Relaxed structures: Fe(110) on LiTaO3(10−10) (lithium niobate structure)

The metal film is strained to fit the substrate, and the learned potential PET-MAD placed it. DFT then relaxed the substrate's upper half and the film's two nearest planes, with the rest of the film rigid.

The substrate's slab alone (12 Li, 36 O and 12 Ta atoms), relaxed in r2SCAN+rVV10:
60
Lattice="-1.7823 4.7951 0 -12.9007 -4.7951 0 0 0 27.0092" pbc="T T F"
O -6.363 -1.895 5.5
O -14.288 -0.325 5.5
Li -4.537 -1.643 6.149
Li -12.741 0.679 6.149
O -10.917 -2.257 6.429
O -5.072 1.772 6.428
O -9.426 0.166 6.499
O -2.361 0.91 6.499
Ta -0.813 -0.091 6.781
Ta -8.908 1.935 6.781
Ta -10.369 -1.19 7.727
Ta -3.961 1.321 7.727
O -8.408 -1.944 7.792
O -2.968 3.173 7.793
O -12.737 -3.861 8.012
O -4.291 -0.567 7.999
O -11.852 0.025 8
O -7.499 1.798 8.012
Li -7.583 -0.162 8.21
Li -1.18 2.362 8.211
O -10.741 -2.365 9.244
O -5.011 1.967 9.244
O -9.138 0.026 9.415
O -2.234 1.204 9.415
Ta -11.43 -4.249 9.463
Li -8.635 -3.21 9.463
Ta -4.98 -1.851 9.463
Li -2.185 -0.812 9.463
O -13.529 -1.327 9.662
O -6.443 -0.639 9.662
O -12.708 -3.585 10.748
Li -11.625 -1.559 10.656
Li -5.146 0.782 10.657
O -7.298 1.609 10.75
O -3.983 -0.784 10.82
O -11.762 0.388 10.821
Ta -8.057 -0.264 10.88
Ta -1.607 2.13 10.881
O -8.453 -2.149 11.055
O -3.137 3.298 11.056
O -13.645 -1.358 12.334
O -6.549 -0.691 12.33
O -9.201 0.37 12.344
O -2.061 0.904 12.344
O -10.87 -2.366 12.427
O -5.108 1.885 12.432
Ta -9.126 -3.37 12.495
Ta -4.444 3.783 12.495
Li -0.193 0.137 13.183
Li -8.29 2.167 13.172
Ta -12.223 -1.64 13.455
Ta -5.661 0.448 13.456
O -8.374 -2.289 13.755
O -3.172 3.459 13.757
O -4.083 -0.512 13.855
O -11.654 0.118 13.856
Li -8.445 -0.43 14.066
Li -2.006 2.007 14.06
O -12.966 -2.924 14.511
O -7.064 0.932 14.508

The substrate's slab alone (12 Li, 36 O and 12 Ta atoms), relaxed in r2SCAN+rVV10:
60
Lattice="-1.7823 4.7951 0 -12.9007 -4.7951 0 0 0 27.0092" pbc="T T F"
O -6.363 -1.895 5.5
O -14.288 -0.325 5.5
Li -4.537 -1.643 6.149
Li -12.741 0.679 6.149
O -10.917 -2.257 6.429
O -5.072 1.772 6.428
O -9.426 0.166 6.499
O -2.361 0.91 6.499
Ta -0.813 -0.091 6.781
Ta -8.908 1.935 6.781
Ta -10.369 -1.19 7.727
Ta -3.961 1.321 7.727
O -8.408 -1.944 7.792
O -2.968 3.173 7.793
O -12.737 -3.861 8.012
O -4.291 -0.567 7.999
O -11.852 0.025 8
O -7.499 1.798 8.012
Li -7.583 -0.162 8.21
Li -1.18 2.362 8.211
O -10.741 -2.365 9.244
O -5.011 1.967 9.244
O -9.138 0.026 9.415
O -2.234 1.204 9.415
Ta -11.43 -4.249 9.463
Li -8.635 -3.21 9.463
Ta -4.98 -1.851 9.463
Li -2.185 -0.812 9.463
O -13.529 -1.327 9.662
O -6.443 -0.639 9.662
Li -11.674 -1.57 10.706
Li -5.192 0.761 10.702
O -12.727 -3.632 10.765
O -3.986 -0.806 10.825
O -11.777 0.404 10.825
O -7.34 1.631 10.765
Ta -8.08 -0.275 10.891
Ta -1.63 2.123 10.891
O -8.395 -2.165 11.079
O -3.101 3.35 11.079
O -13.569 -1.419 12.306
O -6.535 -0.599 12.304
Li -0.165 -0.029 12.294
O -9.207 0.374 12.329
O -2.063 0.898 12.33
Li -8.379 2.31 12.291
O -5.217 1.925 12.55
Ta -9.159 -3.37 12.56
O -10.933 -2.486 12.559
Ta -4.467 3.762 12.56
Ta -12.238 -1.608 13.565
Ta -5.648 0.413 13.561
O -8.403 -2.233 13.729
O -3.15 3.402 13.729
O -4.016 -0.463 13.916
O -11.563 0.116 13.915
Li -8.424 -0.396 14.187
Li -1.97 1.998 14.19
O -13.037 -2.607 14.806
O -6.907 0.662 14.797

The strained film alone (48 Fe atoms), relaxed in r2SCAN+rVV10:
48
Lattice="-1.7823 4.7951 0 -12.9007 -4.7951 0 0 0 27.0092" pbc="T T F"
Fe -11.545 -2.634 17.045
Fe -6.948 -1.835 17.045
Fe -9.692 -1.036 17.045
Fe -12.436 -0.236 17.045
Fe -5.095 -0.236 17.045
Fe -7.839 0.563 17.045
Fe -0.497 0.563 17.045
Fe -10.583 1.362 17.045
Fe -3.241 1.362 17.045
Fe -5.986 2.161 17.045
Fe -1.388 2.96 17.045
Fe -4.133 3.76 17.045
Fe -10.173 -3.026 19.026
Fe -12.917 -2.226 19.026
Fe -8.32 -1.427 19.026
Fe -11.064 -0.628 19.026
Fe -3.722 -0.628 19.026
Fe -13.808 0.171 19.026
Fe -6.467 0.171 19.026
Fe -9.211 0.97 19.026
Fe -1.869 0.97 19.026
Fe -4.614 1.77 19.026
Fe -7.358 2.569 19.026
Fe -2.76 3.368 19.026
Fe -11.547 -2.635 21.039
Fe -6.95 -1.836 21.039
Fe -9.694 -1.037 21.039
Fe -12.438 -0.237 21.039
Fe -5.097 -0.237 21.039
Fe -7.841 0.562 21.039
Fe -0.499 0.562 21.039
Fe -10.585 1.361 21.039
Fe -3.244 1.361 21.039
Fe -5.988 2.16 21.039
Fe -1.39 2.959 21.039
Fe -4.135 3.759 21.039
Fe -10.175 -3.035 23.057
Fe -12.919 -2.235 23.057
Fe -8.322 -1.436 23.057
Fe -11.066 -0.637 23.057
Fe -3.725 -0.637 23.057
Fe -13.81 0.162 23.057
Fe -6.469 0.162 23.057
Fe -9.213 0.961 23.057
Fe -1.871 0.962 23.057
Fe -4.616 1.761 23.057
Fe -7.36 2.56 23.057
Fe -2.763 3.359 23.057
